Relaxed point defects in MgAsRb (P4/nmm)

Each is one defect in a periodic cell, named by the atoms that it adds and removes. Nearby atoms may have rearranged, and its site needn't be the most stable one. Unless it was free, the lattice is the bulk crystal's, which may come from another functional.

One As vacancy (As15Mg16Rb16, charge -3), relaxed in r2SCAN:
47
Lattice="0 9.2137 -8.1094 9.2137 0 -8.1094 -9.2137 0 -8.1094" pbc="T T T"
Rb -1.305 7.916 -21.35
Rb 1.137 5.727 -19.122
As -1.156 8.061 -17.66
As 3.433 8.083 -17.71
As -1.127 3.424 -17.632
As -5.794 8.098 -17.616
Mg 3.436 5.746 -16.296
Mg 5.768 8.081 -16.291
Mg -1.119 5.729 -16.236
Mg -3.484 8.1 -16.228
Mg 1.15 8.078 -16.215
Mg -1.027 1.085 -16.017
Mg 1.221 3.322 -16.029
Mg -8.138 8.201 -15.993
As 5.756 5.758 -14.871
As -3.456 5.757 -14.814
As 1.173 5.802 -14.784
Rb -1.141 3.447 -13.35
Rb -5.757 3.459 -13.375
Rb -1.159 8.058 -13.377
Rb 3.452 8.061 -13.371
Rb 3.591 3.598 -13.252
Rb -5.758 8.062 -13.34
Rb 1.151 1.147 -11.127
Rb -3.452 5.762 -11.076
Rb -3.49 1.135 -11.011
Rb 5.789 1.164 -11.013
Rb 1.163 5.797 -11.002
Rb 5.754 5.761 -10.969
As -5.72 3.492 -9.683
As -1.186 8.029 -9.67
As -1.131 3.431 -9.608
As 3.454 3.456 -9.551
Mg -3.466 3.437 -8.185
Mg -1.134 5.768 -8.184
Mg -1.134 1.153 -8.105
Mg 3.434 1.151 -8.103
Mg 1.148 3.434 -8.106
Mg 5.783 3.418 -8.123
Mg 3.414 5.787 -8.12
Mg -5.889 1.225 -7.899
As 1.149 1.15 -6.655
As 5.706 1.129 -6.67
As -3.405 1.179 -6.67
As 1.124 5.704 -6.671
Rb -1.156 3.455 -5.258
Rb 1.149 1.151 -2.848

One As vacancy (As15Mg16Rb16, charge -1), relaxed in r2SCAN:
47
Lattice="0 9.2137 -8.1094 9.2137 0 -8.1094 -9.2137 0 -8.1094" pbc="T T T"
Rb -1.118 8.101 -21.484
Rb 1.151 5.753 -19.125
As -1.207 3.508 -17.802
As -5.71 8.012 -17.794
As -1.133 8.083 -17.703
As 3.457 8.057 -17.646
Mg -1.165 5.758 -16.287
Mg -3.456 8.053 -16.283
Mg 3.412 5.743 -16.202
Mg 1.143 8.07 -16.206
Mg 5.769 8.103 -16.201
Mg -1.096 1.293 -16.146
Mg 1.01 3.395 -16.15
Mg -7.926 8.125 -16.14
As -3.456 5.758 -14.827
As 1.108 5.761 -14.773
As 5.756 5.759 -14.809
Rb 3.416 3.418 -13.375
Rb 3.451 8.063 -13.355
Rb -5.744 3.475 -13.313
Rb -1.279 3.584 -13.28
Rb -5.63 7.93 -13.272
Rb -1.17 8.041 -13.314
Rb 5.753 5.761 -11.121
Rb -3.466 1.15 -11.013
Rb 1.151 1.149 -11.037
Rb 5.763 1.149 -11.02
Rb 1.15 5.767 -11.014
Rb -3.457 5.759 -10.887
As 3.432 3.434 -9.592
As -5.822 3.39 -9.453
As -1.157 3.458 -9.539
As -1.091 8.126 -9.451
Mg 5.757 3.466 -8.176
Mg 3.464 5.759 -8.176
Mg -1.143 1.145 -8.094
Mg 3.443 1.157 -8.095
Mg -3.47 3.413 -8.09
Mg 1.156 3.444 -8.097
Mg -1.114 5.773 -8.092
Mg -5.819 1.013 -8.027
As -3.447 1.112 -6.661
As 5.75 1.193 -6.663
As 1.189 5.753 -6.667
As 1.15 1.151 -6.648
Rb -1.154 3.455 -5.244
Rb 1.15 1.151 -2.896

One interstitial As atom (As17Mg16Rb16, charge +1), loosely relaxed in r2SCAN:
49
Lattice="0 9.2137 -8.1094 9.2137 0 -8.1094 -9.2137 0 -8.1094" pbc="T T T"
Rb -1.17 7.859 -21.537
Rb 1.202 5.8 -19.14
As -1.094 3.468 -17.699
As -5.739 8.022 -17.71
As -1.15 8.04 -17.694
As 3.558 8.183 -17.611
Mg 1.178 3.459 -16.265
Mg -1.121 5.774 -16.3
Mg -3.44 8.064 -16.265
Mg 1.163 8.15 -16.282
Mg -1.078 1.15 -16.25
Mg -3.337 3.405 -16.227
Mg 5.869 8.109 -16.223
Mg 3.456 5.638 -16.119
Mg -5.764 5.865 -16.125
As 1.19 1.155 -14.87
As -3.459 5.742 -14.845
As 1.171 5.793 -14.83
As 5.752 5.772 -14.828
Rb -1.165 3.66 -13.441
Rb -1.123 8.041 -13.386
Rb 3.47 3.323 -13.272
Rb -5.749 3.51 -13.295
Rb 3.46 8.009 -13.303
Rb -5.748 8.188 -13.276
Rb -0.016 1.158 -11.612
Rb 6.185 1.146 -11.175
Rb -3.554 1.152 -11.028
Rb 1.195 5.718 -11.038
Rb 5.779 5.731 -11.037
Rb -3.433 5.787 -11.03
As 2.955 1.157 -10.602
As -5.736 3.492 -9.597
As -1.151 3.48 -9.582
As -1.095 8.041 -9.584
As 3.57 3.338 -9.492
Mg -1.133 1.151 -8.152
Mg 1.16 3.372 -8.165
Mg -1.121 5.741 -8.177
Mg -5.735 1.151 -8.148
Mg -3.435 3.45 -8.148
Mg 1.18 8.057 -8.146
Mg 3.497 1.15 -7.85
As -3.424 1.148 -6.741
As 1.171 5.729 -6.707
As 1.152 1.154 -6.611
As 5.86 1.152 -6.594
Rb -1.119 3.471 -5.258
Rb 1.192 1.146 -2.922

One interstitial As atom (As17Mg16Rb16, charge +3), relaxed in r2SCAN:
49
Lattice="0 9.2137 -8.1094 9.2137 0 -8.1094 -9.2137 0 -8.1094" pbc="T T T"
Rb -1.173 7.92 -21.271
Rb 1.151 5.763 -19.081
As -5.733 8.021 -17.634
As -1.134 8.009 -17.625
As 3.471 8.074 -17.626
As -1.177 3.255 -17.491
Mg 1.239 3.612 -16.17
Mg -5.722 5.742 -16.213
Mg 3.485 5.772 -16.222
Mg -7.956 7.905 -16.167
Mg -3.429 8.058 -16.18
Mg 1.163 8.068 -16.186
Mg 5.612 8.098 -16.055
Mg -3.601 3.429 -16.047
Mg -1.113 5.865 -16.033
Mg -1.583 1.162 -15.669
As 1.026 1.148 -14.977
As 5.804 5.76 -14.779
As -3.414 5.757 -14.735
As 1.176 5.766 -14.708
Rb 3.499 3.448 -13.295
Rb -5.715 3.772 -13.258
Rb 3.508 7.739 -13.271
Rb -5.708 8.07 -13.282
Rb -1.168 3.594 -13.164
Rb -1.113 8.184 -13.202
Rb 1.143 1.15 -10.951
Rb 5.709 1.16 -10.999
Rb 1.163 5.755 -10.966
Rb -3.311 1.146 -10.93
Rb 5.796 5.689 -10.94
Rb -3.42 5.822 -10.919
As 3.47 3.444 -9.521
As -5.753 3.482 -9.516
As -1.136 3.512 -9.525
As -1.179 8.273 -9.383
As -8.941 1.141 -9.348
Mg -5.682 1.145 -8.189
Mg -1.165 1.155 -8.082
Mg 3.362 1.155 -8.058
Mg -3.433 3.453 -8.082
Mg 1.165 3.45 -8.08
Mg -1.105 5.66 -7.939
As -3.482 1.15 -6.652
As 1.092 1.152 -6.707
As 1.181 5.753 -6.599
As 5.473 1.156 -6.348
Rb -1.114 3.343 -5.107
Rb 2.332 1.137 -3.593

One interstitial As atom (As17Mg16Rb16, charge -1), loosely relaxed in r2SCAN:
49
Lattice="0 9.2137 -8.1094 9.2137 0 -8.1094 -9.2137 0 -8.1094" pbc="T T T"
Rb -0.991 8.179 -21.491
Rb 1.178 5.804 -19.163
As -1.147 3.494 -17.812
As -5.67 8.021 -17.81
As -1.09 8.075 -17.752
As 3.532 8.033 -17.625
Mg -1.118 5.788 -16.306
Mg -3.376 8.047 -16.304
Mg 1.193 8.099 -16.259
Mg -1.249 1.293 -16.177
Mg 1.063 3.603 -16.178
Mg -7.87 7.915 -16.172
Mg 3.465 5.767 -16.144
Mg 5.801 8.101 -16.142
As -3.408 5.758 -14.915
As 5.808 5.759 -14.752
As 1.14 5.905 -14.794
As 2.045 0.317 -14.284
As 0.368 1.989 -14.287
Rb 3.393 3.343 -13.381
Rb 3.478 8.085 -13.353
Rb -5.756 3.405 -13.33
Rb -1.066 8.106 -13.33
Rb -1.556 3.901 -13.001
Rb -5.301 7.559 -13.007
Rb -3.349 1.139 -11.063
Rb 5.745 1.147 -11.071
Rb 1.211 5.702 -11.067
Rb 5.81 5.757 -11.128
Rb 1.198 1.154 -11.039
Rb -3.401 5.766 -10.719
As 3.489 3.438 -9.644
As -1.129 3.484 -9.516
As -5.769 3.395 -9.418
As -1.036 8.122 -9.41
Mg -1.065 1.144 -8.151
Mg 5.774 3.467 -8.199
Mg 3.517 5.723 -8.202
Mg -5.56 1.013 -8.068
Mg 3.466 1.157 -8.15
Mg 1.208 3.415 -8.149
Mg -3.396 3.417 -8.037
Mg -1.063 5.75 -8.033
As -3.26 1.092 -6.688
As 1.2 1.15 -6.692
As 5.662 1.211 -6.684
As 1.26 5.61 -6.683
Rb -1.08 3.429 -5.244
Rb 1.199 1.15 -2.854

One interstitial As atom (As17Mg16Rb16, charge -3), loosely relaxed in r2SCAN:
49
Lattice="0 9.2137 -8.1094 9.2137 0 -8.1094 -9.2137 0 -8.1094" pbc="T T T"
Rb -1.112 7.714 -21.493
Rb 1.319 5.826 -19.046
As -1.067 3.509 -17.676
As -1.242 8.051 -17.669
As -5.721 8.108 -17.646
As 3.762 7.719 -17.497
Mg 1.318 8.706 -17.04
Mg 1.191 3.446 -16.184
Mg -1.002 5.864 -16.19
Mg 5.906 7.925 -16.159
Mg -8.026 8.052 -16.202
Mg -3.298 3.589 -16.147
Mg 3.526 5.623 -16.066
Mg -5.678 5.899 -16.058
Mg -3.439 8.087 -16.147
As 1.142 1.137 -14.886
As 1.226 5.648 -14.698
As 5.873 5.628 -14.62
As -3.322 5.887 -14.621
Rb -5.811 3.446 -13.566
Rb 3.394 8.073 -13.58
Rb -1.106 3.789 -13.376
Rb -0.94 8.112 -13.372
Rb 3.366 3.286 -13.1
Rb -5.879 8.257 -13.08
Rb -0.519 1.145 -11.817
Rb -3.706 1.144 -11.019
Rb 5.737 1.147 -11.003
Rb -3.421 5.707 -11.034
Rb 5.802 5.804 -10.986
Rb 1.331 5.674 -10.94
As 2.197 1.171 -10.729
As -1.252 3.464 -9.563
As -1.075 7.999 -9.576
As -5.728 3.402 -9.543
As 3.767 3.798 -9.364
Mg 1.316 2.866 -8.874
Mg 3.625 1.159 -8.417
Mg -5.749 1.146 -8.078
Mg 8.105 1.146 -8.146
Mg -1.161 1.156 -8.109
Mg -1.026 5.652 -8.095
Mg -3.451 3.437 -8.041
As 1.214 1.153 -6.753
As 5.861 1.148 -6.674
As -3.421 1.152 -6.613
As 1.214 5.844 -6.606
Rb -0.955 3.407 -5.25
Rb 1.188 1.151 -2.842

One interstitial As atom (As17Mg16Rb16, charge +2, atomic moments summing to 0.5 μB), loosely relaxed in r2SCAN:
49
Lattice="0 9.2137 -8.1094 9.2137 0 -8.1094 -9.2137 0 -8.1094" pbc="T T T"
Rb -1.113 7.989 -21.267
Rb 1.163 5.732 -19.029
As -5.711 8.048 -17.594
As -1.123 8.029 -17.601
As 3.473 8.05 -17.581
As -1.191 3.269 -17.519
Mg 3.484 5.737 -16.206
Mg -5.73 5.779 -16.196
Mg -3.428 8.078 -16.153
Mg 1.179 8.066 -16.169
Mg -3.533 3.401 -16.072
Mg 1.245 3.361 -16.139
Mg 5.678 8.123 -16.074
Mg -7.969 8.15 -16.131
Mg -1.118 5.919 -16.005
Mg -1.18 1.151 -15.765
As 1.168 5.706 -14.754
As -3.399 5.743 -14.727
As 5.813 5.78 -14.744
As 1.196 1.151 -14.607
Rb 3.48 3.481 -13.271
Rb -5.712 3.692 -13.307
Rb 3.494 7.826 -13.324
Rb -5.737 8.038 -13.254
Rb -1.107 3.528 -13.159
Rb -1.11 8.174 -13.186
Rb 5.331 1.158 -11.087
Rb -3.295 1.148 -10.925
Rb 1.161 1.155 -10.926
Rb 5.783 5.741 -10.929
Rb -3.421 5.779 -10.924
Rb 1.166 5.781 -10.923
As -5.711 3.464 -9.486
As -1.121 3.489 -9.49
As 3.472 3.468 -9.474
As -1.201 8.242 -9.395
Mg 1.181 3.453 -8.052
Mg -5.708 1.15 -8.043
Mg -1.127 1.152 -8.04
Mg 3.43 1.153 -8.017
Mg -3.427 3.44 -8.05
Mg -1.111 5.604 -7.899
As 1.16 1.148 -6.647
As -3.431 1.153 -6.615
As 1.169 5.805 -6.629
As 5.687 1.155 -6.448
Rb -1.108 3.343 -5.078
Rb 2.34 1.15 -3.406
As -0.654 1.143 -2.35

One interstitial As atom (As17Mg16Rb16, charge -2, atomic moments summing to 0.5 μB), loosely relaxed in r2SCAN:
49
Lattice="0 9.2137 -8.1094 9.2137 0 -8.1094 -9.2137 0 -8.1094" pbc="T T T"
Rb -1.168 7.789 -21.527
Rb 1.279 5.797 -19.078
As -1.089 3.493 -17.689
As -5.726 8.109 -17.677
As -1.186 8.07 -17.686
As 3.707 7.706 -17.573
Mg 1.327 8.568 -16.788
Mg 1.187 3.452 -16.217
Mg -3.341 3.558 -16.197
Mg -1.034 5.843 -16.227
Mg 5.865 7.928 -16.197
Mg -8.033 8.052 -16.217
Mg -3.442 8.088 -16.189
Mg 3.5 5.612 -16.112
Mg -5.721 5.903 -16.11
As 1.15 1.143 -14.888
As 5.839 5.646 -14.665
As 1.196 5.691 -14.748
As -3.369 5.853 -14.703
Rb -5.785 3.491 -13.471
Rb 3.418 8.017 -13.475
Rb -1.16 3.72 -13.44
Rb -1.004 8.081 -13.379
Rb 3.391 3.292 -13.154
Rb -5.846 8.267 -13.118
Rb -0.29 1.16 -11.763
Rb -3.626 1.148 -11.041
Rb 5.793 1.136 -11.002
Rb -3.412 5.693 -11.05
Rb 1.277 5.695 -10.974
Rb 5.807 5.808 -11.013
As 2.437 1.27 -10.516
As -5.723 3.395 -9.572
As -1.203 3.456 -9.565
As -1.093 8.005 -9.58
As 3.699 3.789 -9.455
Mg 1.299 3.029 -8.599
Mg 3.635 1.137 -8.243
Mg 8.104 1.141 -8.157
Mg -5.747 1.147 -8.118
Mg -1.151 1.156 -8.105
Mg -3.449 3.43 -8.069
Mg -1.054 5.671 -8.109
As 5.845 1.143 -6.678
As 1.228 1.153 -6.666
As -3.422 1.145 -6.638
As 1.193 5.805 -6.642
Rb -1.013 3.426 -5.24
Rb 1.185 1.147 -2.871

One interstitial Mg atom (As16Mg17Rb16, charge +2), loosely relaxed in r2SCAN:
49
Lattice="0 9.2137 -8.1094 9.2137 0 -8.1094 -9.2137 0 -8.1094" pbc="T T T"
Rb -1.111 8.097 -21.471
Rb 1.127 5.83 -19.195
As -1.291 3.463 -17.763
As -5.747 7.893 -17.783
As 3.447 8.1 -17.681
As -1.139 8.071 -17.566
Mg 0.932 3.459 -16.514
Mg 3.475 5.849 -16.36
Mg -5.763 5.727 -16.151
Mg -1.168 5.735 -16.191
Mg -3.477 8.033 -16.203
Mg 1.175 8.051 -16.195
Mg 5.751 8.053 -16.207
Mg -3.473 3.447 -16.147
Mg 3.273 3.189 -15.168
As 1.282 1.265 -14.913
As 1.288 5.553 -14.814
As 5.675 5.664 -14.812
As -3.435 5.778 -14.729
Rb -5.763 3.448 -13.298
Rb -1.077 3.418 -13.324
Rb 3.454 8.022 -13.33
Rb -5.79 8.136 -13.324
Rb -1.173 8.052 -13.339
Rb 3.743 3.877 -12.456
Rb -3.372 1.118 -11.09
Rb -3.428 5.79 -11.081
Rb 5.737 1.076 -10.99
Rb 1.174 1.157 -10.986
Rb 1.048 5.754 -10.986
Rb 5.953 5.923 -10.974
As -5.776 3.428 -9.675
As -1.098 3.444 -9.584
As -1.159 8.055 -9.528
As 3.427 3.413 -9.323
Mg -5.757 0.9 -8.442
Mg -3.343 3.476 -8.272
Mg 8.028 1.156 -8.152
Mg 1.159 8.016 -8.155
Mg -1.156 1.173 -8.094
Mg -1.155 5.748 -8.098
Mg 3.449 1.12 -8.012
Mg 1.13 3.445 -8.016
As -3.67 1.288 -6.722
As 1.107 1.108 -6.607
As 5.799 1.117 -6.631
As 1.121 5.792 -6.632
Rb -1.204 3.446 -5.22
Rb 1.077 1.085 -3.004

One interstitial Mg atom (As16Mg17Rb16, charge +1, atomic moments summing to 0.4 μB), loosely relaxed in r2SCAN:
49
Lattice="0 9.2137 -8.1094 9.2137 0 -8.1094 -9.2137 0 -8.1094" pbc="T T T"
Rb -1.105 8.073 -21.465
Rb 1.185 5.743 -19.137
As -5.764 7.893 -17.888
As 3.454 8.042 -17.665
As -1.117 8.063 -17.696
As -1.108 3.436 -17.649
Mg -3.465 7.966 -16.335
Mg -3.442 3.445 -16.217
Mg 1.185 3.455 -16.234
Mg -1.114 5.749 -16.195
Mg 3.449 5.742 -16.192
Mg 1.162 8.071 -16.248
Mg 5.737 8.068 -16.228
As 1.255 1.069 -14.895
As 5.752 5.75 -14.775
As -3.449 5.753 -14.807
As 1.14 5.769 -14.773
Mg 3.483 2.276 -14.16
Rb -1.1 3.415 -13.36
Rb -5.765 3.458 -13.358
Rb -1.21 8.085 -13.379
Rb 3.442 8.299 -13.39
Rb -5.756 7.948 -13.323
Rb 3.435 5.063 -12.462
Rb -3.366 1.151 -11.1
Rb 1.262 1.205 -11.087
Rb 5.666 1.199 -11.062
Rb 6.164 5.746 -10.966
Rb -3.494 5.755 -11.023
Rb 0.719 5.788 -10.96
As -5.763 3.419 -9.59
As -1.193 3.443 -9.563
As -1.194 8.077 -9.551
As 3.46 3.423 -9.504
Mg -5.769 0.956 -8.524
Mg -1.128 1.143 -8.2
Mg 8.042 1.145 -8.161
Mg -3.489 3.455 -8.15
Mg 3.453 5.698 -8.16
Mg 1.154 7.973 -8.201
Mg 3.451 1.15 -8.13
Mg 1.136 3.446 -8.125
Mg -1.199 5.751 -8.082
As -3.542 1.062 -6.82
As 1.111 1.159 -6.687
As 5.79 1.155 -6.668
As 1.137 5.749 -6.699
Rb -1.22 3.401 -5.265
Rb 1.042 1.158 -2.99

As in place of one Rb atom (As17Mg16Rb15, charge +2), loosely relaxed in r2SCAN:
48
Lattice="0 9.2137 -8.1094 9.2137 0 -8.1094 -9.2137 0 -8.1094" pbc="T T T"
Rb -0.98 8.274 -21.281
Rb 1.161 5.743 -19.167
As -1.204 3.426 -17.749
As -5.772 8.012 -17.746
As -1.205 8.02 -17.686
As 3.527 8.001 -17.695
Mg 1.161 7.96 -16.439
Mg 1.152 3.448 -16.302
Mg -1.169 5.714 -16.276
Mg 3.48 5.71 -16.258
Mg -3.51 8.002 -16.261
Mg -3.363 3.386 -16.162
Mg -5.802 5.867 -16.156
Mg 5.817 7.999 -16.248
As 1.153 1.167 -14.935
As -3.5 5.686 -14.851
As 1.152 5.748 -14.861
As 5.805 5.693 -14.801
Rb -1.169 7.984 -13.421
Rb 3.475 7.98 -13.411
Rb -0.993 3.323 -13.296
Rb 3.288 3.32 -13.278
Rb -5.674 3.452 -13.297
Rb -5.924 8.264 -13.189
Rb -3.436 1.098 -11.079
Rb 5.745 1.088 -11.079
Rb -3.422 5.738 -11.091
Rb 5.733 5.735 -11.063
Rb 1.143 5.761 -11.11
As 1.156 1.833 -9.638
As -5.704 3.424 -9.629
As -0.969 3.395 -9.566
As 3.253 3.386 -9.571
As -1.136 8.014 -9.641
Mg -1.329 1.035 -8.166
Mg 3.632 1.02 -8.167
Mg -5.769 1.117 -8.19
Mg 8.075 1.115 -8.194
Mg 1.149 8.104 -8.186
Mg -3.546 3.396 -8.033
Mg -1.118 5.868 -8.034
Mg 1.145 3.773 -7.839
As 1.152 1.209 -7.067
As -3.492 1.105 -6.68
As 5.793 1.104 -6.68
As 1.149 5.912 -6.538
Rb -1.232 3.452 -5.179
Rb 1.154 1.14 -2.945

As in place of one Rb atom (As17Mg16Rb15, charge -2), relaxed in r2SCAN:
48
Lattice="0 9.2137 -8.1094 9.2137 0 -8.1094 -9.2137 0 -8.1094" pbc="T T T"
Rb -1.104 8.125 -21.449
Rb 1.079 5.909 -19.109
As -1.163 3.452 -17.721
As -5.776 8.066 -17.722
As -1.417 7.811 -17.558
As 3.626 8.018 -17.603
Mg 1.186 8.24 -16.489
Mg 1.179 3.484 -16.288
Mg -3.448 3.474 -16.201
Mg -5.757 5.781 -16.203
Mg 3.496 5.777 -16.2
Mg 5.801 8.061 -16.17
Mg -1.118 5.64 -16.127
Mg -3.588 8.111 -16.128
As 1.171 1.185 -14.956
As -3.452 5.78 -14.752
As 1.184 5.759 -14.8
As 5.757 5.774 -14.662
Rb -1.127 8.104 -13.446
Rb 3.422 8.107 -13.381
Rb -5.759 3.472 -13.34
Rb 3.345 3.361 -13.243
Rb -0.886 3.087 -13.027
Rb -6.136 8.34 -13.033
Rb -3.424 5.808 -11.076
Rb -3.323 1.095 -11
Rb 5.745 1.142 -11.025
Rb 5.697 5.714 -11.047
Rb 1.127 5.761 -11.025
As 0.152 0.176 -10.585
As -5.725 3.505 -9.622
As 3.478 3.494 -9.554
As -1.143 8.088 -9.568
As -1.213 3.647 -9.495
Mg -0.996 1.207 -8.376
Mg -5.745 1.195 -8.181
Mg 3.425 1.164 -8.203
Mg 8.064 1.187 -8.164
Mg 1.146 3.443 -8.203
Mg 1.171 8.08 -8.165
Mg -3.454 3.516 -8.092
Mg -1.169 5.82 -8.061
As -3.467 1.202 -6.695
As 1.156 1.175 -6.658
As 5.773 1.188 -6.673
As 1.172 5.79 -6.674
Rb -1.124 3.441 -5.27
Rb 1.155 1.172 -2.904

As in place of one Rb atom (As17Mg16Rb15, charge -4), relaxed in r2SCAN:
48
Lattice="0 9.2137 -8.1094 9.2137 0 -8.1094 -9.2137 0 -8.1094" pbc="T T T"
Rb -0.846 8.363 -21.114
Rb 1.16 5.754 -19.118
As -1.153 3.455 -17.69
As -5.753 8.055 -17.691
As -1.363 7.845 -17.569
As 3.675 7.842 -17.586
Mg 1.15 8.333 -16.79
Mg 1.156 3.461 -16.238
Mg -3.397 3.465 -16.091
Mg -1.173 5.697 -16.095
Mg 3.487 5.699 -16.097
Mg -5.737 5.812 -16.097
Mg -3.511 8.042 -16.093
Mg 5.816 8.037 -16.093
As 1.156 1.148 -15.007
As 1.156 5.679 -14.739
As -3.456 5.755 -14.578
As 5.758 5.757 -14.556
Rb -5.85 3.35 -13.537
Rb -1.061 8.156 -13.535
Rb 3.366 8.16 -13.519
Rb -0.819 3.121 -13
Rb 3.153 3.149 -13.004
Rb -6.088 8.391 -13.001
Rb -3.455 5.757 -11.065
Rb 5.763 1.144 -11.002
Rb -3.453 1.155 -11.004
Rb 1.148 5.756 -11.009
Rb 5.756 5.753 -11.016
As 1.148 1.148 -10.705
As -5.752 3.458 -9.591
As -1.155 8.056 -9.59
As -1.372 3.675 -9.476
As 3.669 3.663 -9.462
Mg 3.126 1.149 -8.738
Mg -0.838 1.15 -8.716
Mg 1.149 3.18 -8.683
Mg 8.059 1.146 -8.124
Mg -5.749 1.151 -8.129
Mg 1.151 8.05 -8.13
Mg -3.512 3.479 -7.985
Mg -1.184 5.815 -7.988
As 1.151 1.151 -6.771
As 5.858 1.145 -6.612
As -3.543 1.153 -6.619
As 1.148 5.832 -6.63
Rb -1.062 3.357 -5.406
Rb 1.155 1.149 -2.839

As in place of one Rb atom (As17Mg16Rb15, charge +1, atomic moments summing to 0.5 μB), loosely relaxed in r2SCAN:
48
Lattice="0 9.2137 -8.1094 9.2137 0 -8.1094 -9.2137 0 -8.1094" pbc="T T T"
Rb -0.995 8.224 -21.32
Rb 1.157 5.765 -19.147
As -1.197 3.428 -17.732
As -5.755 8.01 -17.729
As -1.175 8.011 -17.677
As 3.488 8.007 -17.681
Mg 1.154 3.438 -16.294
Mg -1.151 5.727 -16.259
Mg 3.461 5.728 -16.25
Mg -3.467 8.017 -16.268
Mg 1.156 8.039 -16.334
Mg 5.772 8.015 -16.256
Mg -5.824 5.82 -16.187
Mg -3.324 3.387 -16.127
As 1.154 1.133 -14.94
As -3.514 5.687 -14.844
As 1.152 5.72 -14.839
As 5.817 5.688 -14.812
Rb -1.168 8.007 -13.388
Rb 3.468 8.002 -13.373
Rb -0.983 3.313 -13.307
Rb 3.285 3.314 -13.293
Rb -5.699 3.409 -13.261
Rb -5.906 8.221 -13.225
Rb -3.451 5.747 -11.076
Rb 5.757 5.74 -11.066
Rb 1.147 5.856 -11.121
Rb -3.403 1.098 -11.042
Rb 5.709 1.096 -11.041
As 1.154 2.375 -10.402
As -5.71 3.43 -9.621
As -0.963 3.428 -9.588
As 3.261 3.429 -9.574
As -1.155 8.009 -9.623
Mg -5.759 1.109 -8.194
Mg 8.063 1.104 -8.191
Mg 1.15 8.064 -8.185
Mg -1.078 1.047 -8.143
Mg 3.385 1.042 -8.134
Mg -1.094 5.818 -8.069
Mg -3.587 3.397 -8.009
Mg 1.15 3.456 -7.804
As -3.442 1.114 -6.72
As 5.748 1.112 -6.709
As 1.153 1.099 -6.598
As 1.15 5.787 -6.6
Rb -1.21 3.406 -5.145
Rb 1.152 1.127 -2.932

As in place of one Rb atom (As17Mg16Rb15, charge -1, atomic moments summing to 0.5 μB), loosely relaxed in r2SCAN:
48
Lattice="0 9.2137 -8.1094 9.2137 0 -8.1094 -9.2137 0 -8.1094" pbc="T T T"
Rb -1.088 8.144 -21.464
Rb 1.128 5.853 -19.136
As -1.167 3.479 -17.721
As -5.751 8.064 -17.721
As -1.314 7.915 -17.624
As 3.539 8.026 -17.634
Mg 1.171 3.476 -16.298
Mg 1.192 8.179 -16.291
Mg -3.456 3.471 -16.22
Mg -5.76 5.774 -16.22
Mg 3.48 5.762 -16.212
Mg 5.789 8.068 -16.187
Mg -1.122 5.661 -16.135
Mg -3.568 8.108 -16.136
As 1.164 1.18 -14.956
As -3.437 5.794 -14.777
As 1.167 5.766 -14.795
As 5.755 5.771 -14.712
Rb -5.759 3.47 -13.363
Rb -1.148 8.083 -13.355
Rb 3.457 8.097 -13.352
Rb 3.325 3.342 -13.248
Rb -0.929 3.177 -13.146
Rb -6.052 8.302 -13.145
Rb 5.701 5.719 -11.062
Rb -3.446 5.785 -11.077
Rb -3.377 1.143 -11.027
Rb 5.728 1.154 -11.028
Rb 1.14 5.744 -11.027
As 0.289 0.312 -10.457
As -5.734 3.496 -9.628
As 3.47 3.486 -9.56
As -1.159 8.072 -9.597
As -1.204 3.556 -9.523
Mg -5.755 1.187 -8.189
Mg -1.051 1.209 -8.179
Mg 3.405 1.166 -8.202
Mg 8.057 1.176 -8.168
Mg 1.15 3.422 -8.201
Mg 1.16 8.074 -8.169
Mg -3.469 3.497 -8.102
Mg -1.162 5.807 -8.078
As -3.464 1.184 -6.686
As 5.766 1.179 -6.688
As 1.162 5.783 -6.688
As 1.156 1.173 -6.598
Rb -1.135 3.475 -5.242
Rb 1.153 1.169 -2.899

As in place of one Rb atom (As17Mg16Rb15, charge -3, atomic moments summing to 0.5 μB), relaxed in r2SCAN:
48
Lattice="0 9.2137 -8.1094 9.2137 0 -8.1094 -9.2137 0 -8.1094" pbc="T T T"
Rb -0.886 8.323 -21.216
Rb 1.156 5.783 -19.135
As -1.184 3.456 -17.719
As -5.722 8.054 -17.718
As -1.234 7.871 -17.562
As 3.539 7.871 -17.569
Mg 1.155 3.446 -16.306
Mg 1.153 7.941 -16.269
Mg -3.453 3.416 -16.111
Mg -1.203 5.666 -16.121
Mg 3.511 5.667 -16.12
Mg -5.705 5.844 -16.122
Mg -3.455 8.093 -16.112
Mg 5.758 8.095 -16.109
As 1.155 1.15 -15.057
As 1.153 5.682 -14.732
As -3.454 5.755 -14.624
As 5.759 5.757 -14.618
Rb -5.748 3.339 -13.448
Rb -1.162 8.171 -13.447
Rb 3.466 8.172 -13.438
Rb -0.88 3.182 -13.114
Rb 3.187 3.185 -13.104
Rb -6.03 8.335 -13.112
As 1.139 1.148 -10.963
Rb 5.647 1.144 -10.954
Rb -3.334 1.154 -10.956
Rb 1.15 5.727 -11.028
Rb -3.454 5.757 -11.036
Rb 5.76 5.756 -11.02
As -5.719 3.456 -9.612
As -1.187 8.057 -9.611
As -1.234 3.645 -9.457
As 3.54 3.637 -9.454
Mg -0.507 1.148 -8.881
Mg 2.798 1.15 -8.895
Mg 1.15 3.57 -8.16
Mg 1.152 8.066 -8.196
Mg 8.051 1.147 -8.147
Mg -5.743 1.151 -8.149
Mg -3.453 3.42 -8
Mg -1.206 5.847 -8.01
As 1.151 1.149 -6.738
As 5.908 1.147 -6.577
As -3.599 1.151 -6.579
As 1.152 5.829 -6.624
Rb -1.161 3.344 -5.327
Rb 1.154 1.148 -2.874
